Relaxed structures: Si/Si0.0625Ge0.9375 on Si0.6875Ge0.3125(001)

Each layer is strained to the substrate's lattice, and an alloy is one quasirandom cell.

Bulk Si0.0625Ge0.9375, strained in its (001) plane (30 Ge and 2 Si atoms), relaxed in r2SCAN+rVV10:
32
Lattice="7.7782 0 0 0 7.7782 0 0 0 11.4695" pbc="T T T"
Ge 0.027 0.001 0.741
Ge 3.862 0.027 0.717
Ge 0 3.889 0.717
Ge 3.889 3.862 0.693
Si 1.95 0.004 2.144
Ge 5.829 0.004 2.145
Ge 1.949 3.886 2.145
Ge 5.829 3.886 2.145
Ge 1.945 1.918 3.561
Ge 5.833 1.944 3.585
Ge 5.83 5.834 3.58
Ge 1.949 5.861 3.555
Ge 0.005 1.941 5.011
Ge 3.884 1.941 5.012
Ge 0.005 5.837 5.012
Ge 3.884 5.837 5.012
Ge 3.885 3.889 6.447
Ge 0 0.004 6.456
Ge 3.889 0 6.451
Ge 0.004 3.885 6.451
Ge 1.948 0.005 7.891
Ge 5.83 0.005 7.89
Ge 1.948 3.884 7.892
Ge 5.83 3.884 7.891
Ge 1.972 1.944 9.342
Ge 5.806 1.94 9.348
Ge 1.945 5.834 9.319
Ge 5.833 5.838 9.323
Ge 0.003 1.94 10.758
Si 3.885 1.939 10.759
Ge 0.003 5.839 10.759
Ge 3.886 5.838 10.759

A superlattice of the two layers (45 Ge and 51 Si atoms), relaxed in r2SCAN:
96
Lattice="7.7782 0 0 0 7.7782 0 0 0 33.3427" pbc="T T T"
Si 3.888 0 0.689
Si 0.007 3.891 0.676
Si 3.882 3.89 0.68
Si 0.001 7.776 0.685
Si 1.944 3.89 2.022
Si 5.835 3.89 2.011
Si 1.944 7.777 2.024
Si 5.835 7.777 2.021
Si 1.944 1.945 3.365
Si 5.834 1.947 3.361
Si 1.944 5.833 3.367
Si 5.834 5.832 3.363
Si -0.001 1.945 4.708
Si 3.89 1.945 4.707
Si -0.001 5.833 4.709
Si 3.89 5.833 4.708
Si -0.001 0 6.052
Si 3.89 0 6.051
Si 0 3.889 6.053
Si 3.889 3.889 6.052
Si 1.945 0 7.396
Si 5.833 0 7.396
Si 1.945 3.889 7.396
Si 5.833 3.889 7.396
Si 1.945 1.945 8.74
Si 5.833 1.945 8.739
Si 1.945 5.833 8.74
Si 5.834 5.834 8.739
Si 3.89 1.945 10.084
Si 7.777 1.945 10.083
Si -0.001 5.833 10.084
Si 3.89 5.833 10.084
Si 0 0 11.425
Si 3.889 0 11.426
Si 3.891 3.889 11.429
Si 7.776 3.889 11.429
Si 1.944 -0.001 12.767
Si 5.834 -0.001 12.769
Si 1.944 3.89 12.769
Si 5.834 3.89 12.78
Si 1.943 1.944 14.109
Si 5.836 1.938 14.119
Si 1.944 5.834 14.111
Si 5.834 5.84 14.121
Si 0.005 1.939 15.453
Si 3.885 1.939 15.45
Si 0.005 5.839 15.452
Si 3.884 5.839 15.451
Ge 0.001 3.89 16.829
Ge 3.888 3.888 16.828
Ge 0.028 -0.001 16.854
Ge 3.861 0.001 16.853
Si 1.944 0 18.275
Ge 5.834 -0.001 18.274
Ge 1.944 3.89 18.274
Ge 5.834 3.89 18.274
Ge 1.944 1.917 19.688
Ge 5.835 1.944 19.712
Ge 5.834 5.834 19.714
Ge 1.945 5.861 19.69
Ge 0.005 1.941 21.144
Ge 3.884 1.941 21.142
Ge 3.884 5.837 21.145
Ge 0.005 5.837 21.152
Ge 0 0.006 22.595
Ge 3.889 0.001 22.587
Ge 0.004 3.883 22.59
Ge 3.885 3.888 22.582
Ge 1.949 0.005 24.031
Ge 5.829 0.006 24.03
Ge 1.949 3.883 24.032
Ge 5.829 3.884 24.032
Ge 1.972 1.944 25.485
Ge 5.806 1.94 25.491
Ge 1.945 5.834 25.46
Ge 5.833 5.838 25.466
Ge 0.003 1.94 26.903
Si 3.885 1.939 26.902
Ge 0.004 5.839 26.903
Ge 3.885 5.838 26.902
Ge 3.862 0.028 28.331
Ge 0 3.889 28.333
Ge 3.889 3.861 28.307
Ge 0.027 0.001 28.357
Si 1.951 0.005 29.761
Ge 5.828 0.005 29.762
Ge 1.95 3.885 29.762
Ge 5.827 3.884 29.762
Ge 1.945 1.917 31.181
Ge 5.833 1.944 31.206
Ge 5.827 5.834 31.196
Ge 1.952 5.862 31.171
Ge 0.006 1.94 32.64
Ge 3.883 1.94 32.642
Ge 0.006 5.838 32.629
Ge 3.883 5.838 32.641
